Relaxed surfaces of TeSe5Sb4 (C2/m)

Miller indices refer to the conventional cell with roughly a = 19.7 Å, b = 4.1 Å, c = 7.1 Å, beta = 96.9°. A slab's termination, or an adsorbate's site, needn't be the most stable one. Unless it was free, the lattice is the bulk crystal's, which may come from another functional.

A (100) slab (8 Sb, 10 Se and 2 Te atoms), relaxed in r2SCAN+rVV10:
20
Lattice="4.0748 0 0 0 7.0427 0 0 0 31.1783" pbc="T T F"
Se 0 2.316 7.135
Se 2.037 5.863 7.27
Sb 2.037 3.461 8.663
Sb 0 0.028 8.774
Se 2.037 1.143 10.697
Te 0 4.66 10.696
Sb 0 2.254 12.616
Sb 2.037 5.859 12.72
Se 2.037 3.467 14.134
Se 0 7.001 14.26
Se 2.037 1.131 16.919
Se 0 4.665 17.044
Sb 0 2.273 18.458
Sb 2.037 5.877 18.563
Te 2.037 3.472 20.483
Se 0 6.988 20.481
Sb 2.037 1.061 22.404
Sb 0 4.67 22.515
Se 0 2.269 23.908
Se 2.037 5.816 24.043
